Relaxed point defects in Y4HfN5 (I4)

Each is one defect in a periodic cell, named by the atoms that it adds and removes. Nearby atoms may have rearranged, and its site needn't be the most stable one. Unless it was free, the lattice is the bulk crystal's, which may come from another functional.

O in place of one N atom (Hf8N39OY32), relaxed in r2SCAN:
80
Lattice="-7.597 7.597 0 7.597 0 9.6269 15.1939 15.1939 19.2538" pbc="T T T"
O 0.744 2.212 2.411
Y -3.031 6.074 2.409
N 3.071 1.644 4.802
Hf 3.803 3.804 4.837
N 1.638 4.51 4.804
Y -0.763 5.326 4.814
Y -2.273 8.364 4.817
N 0.001 7.601 4.86
N 5.443 0.719 7.221
N 3.802 3.8 7.2
Y 1.529 4.566 7.221
Y 4.563 6.075 7.224
N 2.158 6.882 7.221
Hf 0.002 7.596 7.168
N 0.722 9.757 7.24
Y -1.523 10.633 7.223
N 5.978 3.076 9.639
Y 6.835 5.326 9.627
N 4.517 5.958 9.629
Y 2.273 6.833 9.631
N 7.598 7.601 9.645
Y 5.325 8.364 9.625
N 3.07 9.24 9.642
Y 0.765 9.872 9.607
N 1.637 12.106 9.639
Hf 3.803 11.401 9.651
Y 9.132 4.608 12.036
N 6.883 5.427 12.035
Hf 7.597 7.611 12.009
N 5.422 8.323 12.035
Y 3.072 9.123 12.036
N 8.317 9.755 12.035
Y 6.08 10.636 12.036
N 3.793 11.395 12.006
Y 4.55 13.672 12.036
N 2.162 14.471 12.035
Y 9.876 6.842 14.447
N 10.683 9.238 14.443
Y 8.364 9.875 14.444
N 5.957 10.681 14.441
N 9.244 12.112 14.443
N 4.517 13.552 14.441
Y 5.33 15.956 14.441
Hf 11.395 11.396 14.473
Y 6.836 12.915 14.458
Y 10.638 9.122 16.85
N 11.399 11.396 16.814
N 6.884 13.041 16.849
Y 12.161 13.672 16.847
N 8.319 17.355 16.832
Y 6.074 18.23 16.848
N 13.04 8.316 16.85
Y 9.126 12.163 16.851
N 9.756 14.479 16.851
Hf 7.599 15.193 16.855
Y 14.433 12.916 19.241
Y 9.876 14.439 19.25
N 13.554 10.682 19.256
N 12.115 13.552 19.257
N 15.199 15.197 19.34
Y 12.928 15.955 19.258
N 10.684 16.835 19.254
Y 8.364 17.472 19.251
Hf 11.395 18.993 19.264
N 9.244 19.71 19.254
Hf 15.165 15.089 21.647
N 11.413 18.989 21.634
Y 16.737 12.14 21.663
N 14.487 13.06 21.663
N 13.065 15.916 21.665
Y 10.631 16.719 21.662
Y 13.649 18.248 21.662
N 9.742 22.089 21.665
Y 17.468 14.43 24.068
N 15.199 15.197 24.051
Y 15.96 17.47 24.091
N 13.575 18.271 24.058
N 12.115 21.152 24.067
Y 18.235 16.719 26.476
N 14.481 20.639 26.477
